Relaxed structures: In0.8125Ga0.1875P/GaAs on In0.25Al0.75As(001)

Each layer is strained to the substrate's lattice, and an alloy is one quasirandom cell.

Bulk In0.8125Ga0.1875P, strained in its (001) plane (3 Ga, 13 In and 16 P atoms), relaxed in r2SCAN+rVV10:
32
Lattice="8.1614 0 0 0 8.1614 0 0 0 11.659" pbc="T T T"
Ga 4.098 4.104 0.76
In 8.142 4.098 0.754
In 4.098 8.147 0.761
In 8.136 8.142 0.76
P 2.14 4.084 2.098
P 2.046 0.003 2.216
P 6.021 4.176 2.187
P 6.104 8.057 2.306
In 2.082 2.082 3.644
In 6.084 2.073 3.642
In 2.073 6.084 3.645
Ga 6.078 6.078 3.643
P 8.056 6.103 4.981
P 0.003 2.046 5.072
P 4.176 6.022 5.099
P 4.084 2.14 5.19
Ga 4.103 4.099 6.526
In 8.147 4.099 6.526
In 4.098 8.142 6.533
In 8.142 8.135 6.527
P 2.146 4.096 7.894
P 6.022 4.081 7.923
P 6.111 0.001 8.044
P 2.05 8.155 8.014
In 2.084 2.084 9.473
In 6.085 2.082 9.479
In 2.082 6.085 9.467
In 6.082 6.082 9.473
P 8.155 2.049 10.931
P 0.001 6.111 10.902
P 4.082 6.022 11.023
P 4.096 2.146 11.051

Bulk GaAs, strained in its (001) plane (GaAs), relaxed in r2SCAN+rVV10:
{"group": "I-4m2", "cell": {"a": 4.081, "c": 5.54}, "sites": [["As", "2d", 0, 0.5, 0.75], ["Ga", "2a", 0, 0, 0]]}

A superlattice of the two layers (24 As, 29 Ga, 19 In and 24 P atoms), relaxed in r2SCAN:
96
Lattice="8.1614 0 0 0 8.1614 0 0 0 34.1101" pbc="T T T"
Ga 4.104 4.11 0.724
In 8.137 4.105 0.723
In 4.103 8.141 0.727
In 8.129 8.136 0.779
P 2.142 4.087 2.062
P 2.059 0 2.2
P 6.02 4.181 2.164
P 6.089 8.052 2.301
In 2.085 2.086 3.621
In 6.081 2.076 3.626
In 2.076 6.08 3.628
Ga 6.075 6.076 3.637
P 8.059 6.1 4.969
P 0.004 2.047 5.053
P 4.172 6.017 5.092
P 4.082 2.141 5.176
Ga 4.101 4.095 6.518
In 8.147 4.095 6.518
In 4.096 8.142 6.522
In 8.142 8.136 6.515
P 2.146 4.094 7.887
P 6.019 4.08 7.914
P 6.11 0 8.036
P 2.049 8.154 8.009
In 2.087 2.084 9.47
In 6.081 2.083 9.474
In 2.085 6.082 9.462
In 6.078 6.079 9.467
P 8.155 2.061 10.921
P 0 6.097 10.891
P 4.081 6.019 11.029
P 4.096 2.146 11.058
Ga 4.097 4.102 12.436
In 8.142 4.097 12.425
In 4.099 8.147 12.428
In 8.137 8.142 12.382
P 2.139 4.083 13.781
P 2.025 0.003 13.858
P 6.024 4.178 13.867
P 6.13 8.059 13.946
In 2.057 2.063 15.31
In 6.103 2.057 15.3
In 2.054 6.102 15.309
Ga 6.1 6.101 15.306
P 4.177 6.12 16.734
P 8.06 6.096 16.698
P 4.084 2.04 16.825
P 8.156 2.058 16.788
Ga 8.136 4.097 18.045
Ga 8.135 8.141 18.01
Ga 4.104 4.099 18.052
Ga 4.102 8.142 18.052
As 2.037 4.104 19.409
As 2.03 8.136 19.396
As 6.129 8.157 19.445
As 6.122 4.083 19.458
Ga 2.037 2.038 20.774
Ga 6.124 2.038 20.825
Ga 2.036 6.122 20.816
Ga 6.124 6.122 20.832
As 0.011 2.04 22.194
As 4.069 2.038 22.189
As 0.003 6.122 22.21
As 4.076 6.123 22.204
Ga 0.004 0.003 23.587
Ga 4.077 0.003 23.585
Ga 0.004 4.078 23.587
Ga 4.077 4.078 23.585
As 2.04 0.001 24.975
As 6.122 0.002 24.969
As 2.039 4.081 24.978
As 6.123 4.079 24.972
Ga 2.039 2.038 26.36
Ga 6.123 2.038 26.36
Ga 2.039 6.124 26.362
Ga 6.123 6.124 26.361
As 4.08 2.04 27.739
As 4.079 6.123 27.745
As 0.001 2.033 27.752
As 0.003 6.13 27.759
Ga 4.079 0.005 29.129
Ga 0.004 4.077 29.129
Ga 4.078 4.077 29.126
Ga 0.004 0.005 29.166
As 2.064 0.012 30.549
As 6.1 0.005 30.532
As 2.042 4.071 30.518
As 6.121 4.077 30.5
Ga 6.106 2.056 31.912
Ga 2.059 6.108 31.904
Ga 6.104 6.107 31.893
Ga 2.061 2.057 31.953
As 8.158 6.136 33.228
As 8.141 2.026 33.279
As 4.087 6.033 33.305
As 4.108 2.135 33.355
